Relaxed surfaces of Ba2CaSbO5F (I4mm)

Miller indices refer to the conventional cell with roughly a = 6.0 Å, c = 8.6 Å. A slab's termination, or an adsorbate's site, needn't be the most stable one. Unless it was free, the lattice is the bulk crystal's, which may come from another functional.

A (101) slab (6 Ba, 3 Ca, 3 F, 15 O and 3 Sb atoms), relaxed in r2SCAN with the first 14 atoms held:
30
Lattice="5.9678 0 0 -2.9839 5.2471 0 0 0 30.5083" pbc="T T F"
Ba 2.984 1.826 12.766
F 0 1.887 12.809
O -1.607 4.687 12.791
O 1.607 4.687 12.791
Ca 0 3.746 14.094
Ba 0 0.129 15.221
O 2.984 0.311 15.347
O -1.607 2.859 15.435
O 1.607 2.859 15.435
Sb 2.984 1.894 16.441
O 1.607 1.294 17.699
O 4.36 1.294 17.699
Ba 0 3.679 17.675
F 2.984 3.741 17.718
F 0 4.894 8.37
Ca 2.984 1.641 9.241
O 2.984 3.636 10.433
Ba 0 3.601 10.539
O 1.383 1.085 10.601
O 4.585 1.085 10.601
Sb 0 0.019 11.49
Ca 0 0.402 19.029
O 0 2.391 19.989
Ba 2.984 2.027 20.24
O -1.354 4.958 20.586
O 1.354 4.958 20.586
Sb 0 3.698 21.371
O -1.434 3.052 22.481
O 1.434 3.052 22.481
Ba 2.984 5.165 22.651

A (110) slab (12 Ba, 6 Ca, 6 F, 30 O and 6 Sb atoms), relaxed in r2SCAN with the first 28 atoms held:
60
Lattice="8.4397 0 0 0 8.6322 0 0 0 28.4595" pbc="T T F"
O 0 4.236 11.957
O 4.22 8.552 11.957
Ba 2.11 2.287 12.12
Ba 6.33 2.287 12.12
Ba 2.11 6.603 12.12
Ba 6.33 6.603 12.12
O 4.22 4.236 12.283
O 0 8.552 12.283
Sb 0 0.141 14.23
O 0 2.066 14.23
F 4.22 2.212 14.23
O 2.273 4.236 14.23
O 6.167 4.236 14.23
Ca 0 4.269 14.23
Sb 4.22 4.457 14.23
O 4.22 6.382 14.23
F 0 6.528 14.23
O 1.947 8.552 14.23
Ca 4.22 8.585 14.23
O 6.493 8.552 14.23
O 4.22 4.236 16.177
O 0 8.552 16.177
Ba 2.11 2.287 16.34
Ba 6.33 2.287 16.34
Ba 2.11 6.603 16.34
Ba 6.33 6.603 16.34
O 0 4.236 16.503
O 4.22 8.552 16.503
O 0 4.805 8.062
O 4.22 8.065 8.141
Ba 2.096 6.492 8.291
Ba 6.344 6.492 8.291
Sb 4.22 0.109 9.971
F 0 2.377 10.034
Sb 0 4.536 9.988
O 1.985 4.505 10.043
O 6.455 4.505 10.043
O 2.245 8.442 10.03
O 6.195 8.442 10.03
O 4.22 1.996 10.122
Ca 4.22 4.11 10.114
F 4.22 6.334 10.12
O 0 6.54 10.103
Ca 0 0.134 10.151
F 0 2.018 18.34
Ca 4.22 4.45 18.309
O 0 6.312 18.337
Ca 0 8.426 18.346
O 2.235 0.189 18.417
O 6.205 0.189 18.417
O 4.22 2.224 18.357
O 1.975 4.126 18.43
O 6.465 4.126 18.43
F 4.22 6.693 18.426
Sb 4.22 0.22 18.472
Sb 0 4.425 18.488
Ba 2.124 2.176 20.168
Ba 6.316 2.176 20.168
O 0 3.748 20.318
O 4.22 0.489 20.397

A (101) slab (6 Ba, 3 Ca, 3 F, 15 O and 3 Sb atoms), relaxed in r2SCAN with the first 10 atoms held:
30
Lattice="5.9678 0 0 -2.9839 5.2471 0 0 0 29.2419" pbc="T T F"
Ca 2.984 1.892 12.809
Ba 0 3.523 13.936
O 2.984 3.705 14.062
O 1.377 1.006 14.15
O 4.591 1.006 14.15
Sb 0 0.04 15.156
Ba 2.984 1.826 16.391
F 0 1.887 16.433
O -1.607 4.687 16.415
O 1.607 4.687 16.415
Ca 0 0.003 7.982
O 0 1.947 8.864
Ba 2.984 1.737 9.321
O -1.392 4.554 9.269
O 1.392 4.554 9.269
Sb 0 3.436 10.099
O -1.387 2.677 11.286
O 1.387 2.677 11.286
F 0 5.179 11.574
Ba 0 0.06 11.694
Ca 0 3.811 17.814
O 2.984 0.581 18.696
Ba 0 0.19 19.193
O -1.571 2.998 19.198
O 1.571 2.998 19.198
Sb 2.984 1.941 20.113
O 1.612 1.049 21.161
O 4.356 1.049 21.161
F 2.984 3.55 21.437
Ba 0 3.69 21.383

A (211) slab (10 Ba, 5 Ca, 5 F, 25 O and 5 Sb atoms), relaxed in r2SCAN with the first 16 atoms held:
50
Lattice="6.0362 0 0 -2.8139 9.9873 0 0 0 28.5614" pbc="T T F"
Sb 3.121 8.115 12.358
Ba 3.062 4.496 13
F -1.309 9.537 13.022
O 1.919 9.517 13.012
O 0.194 4.56 13.209
Ca 3.12 0.982 13.689
O 3.28 7.433 14.188
O 4.695 2.378 14.34
Ba 0.112 7.231 14.274
O 1.555 2.476 14.386
Sb 0.035 3.597 14.908
Ba 3.198 9.966 15.549
O -1.167 4.999 15.562
F 1.641 5.02 15.571
O 3.144 0.042 15.759
Ca 3.256 6.451 16.239
Ba -0.071 3.884 8.15
O 3.241 3.815 8.249
F 1.956 8.362 8.178
Ca 5.958 0.104 8.687
O 1.778 1.22 8.983
O -0.374 6.103 9.033
O 4.692 1.709 9.344
Ba 3.129 6.245 9.271
Sb 2.953 2.573 9.716
O 1.543 3.818 10.395
Ba 0.173 8.965 10.419
O 3.358 9.108 10.658
F 4.418 4.036 10.804
Ca 0.111 5.488 11.128
O 2.996 1.774 11.524
O 1.768 6.891 11.71
Ba 0.031 1.816 11.761
O -1.381 7.019 11.866
O 0.188 2.899 16.749
O -1.111 7.778 16.745
Ba 3.054 2.58 16.784
O 1.772 8.019 16.921
Sb 0.151 9.042 17.484
Ba 0.144 5.575 18.034
O 1.589 0.347 18.059
F 4.57 0.571 18.184
O 3.299 5.673 18.312
Ca 0.223 2.006 18.794
O 0.324 8.119 19.179
O 1.818 3.465 19.314
Ba 3.058 8.139 19.363
O 4.819 3.593 19.586
Sb 3.238 4.564 19.872
O 3.026 5.913 21.115

A (001) slab (6 Ba, 3 Ca, 3 F, 15 O and 3 Sb atoms), relaxed in r2SCAN with the first 10 atoms held:
30
Lattice="5.9678 0 0 0 5.9678 0 0 0 26.824" pbc="T T F"
Sb 2.984 2.984 12.216
Ca 0 0 12.404
O 1.607 1.607 12.438
O 4.36 1.607 12.438
O 1.607 4.36 12.438
O 4.36 4.36 12.438
Ba 2.984 0 14.387
Ba 0 2.984 14.387
F 2.984 2.984 14.461
O 0 0 14.608
Ca 2.984 2.984 7.998
Sb 0 0 8.127
O 1.361 1.361 8.238
O 4.607 1.361 8.238
O 1.361 4.607 8.238
O 4.607 4.607 8.238
Ba 2.984 0 10.093
Ba 0 2.984 10.093
F 0 0 10.204
O 2.984 2.984 10.264
Sb 0 0 16.532
O 1.373 1.373 16.735
O 4.595 1.373 16.735
O 1.373 4.595 16.735
O 4.595 4.595 16.735
Ca 2.984 2.984 16.82
Ba 2.984 0 18.571
Ba 0 2.984 18.571
F 0 0 18.815
O 2.984 2.984 18.993
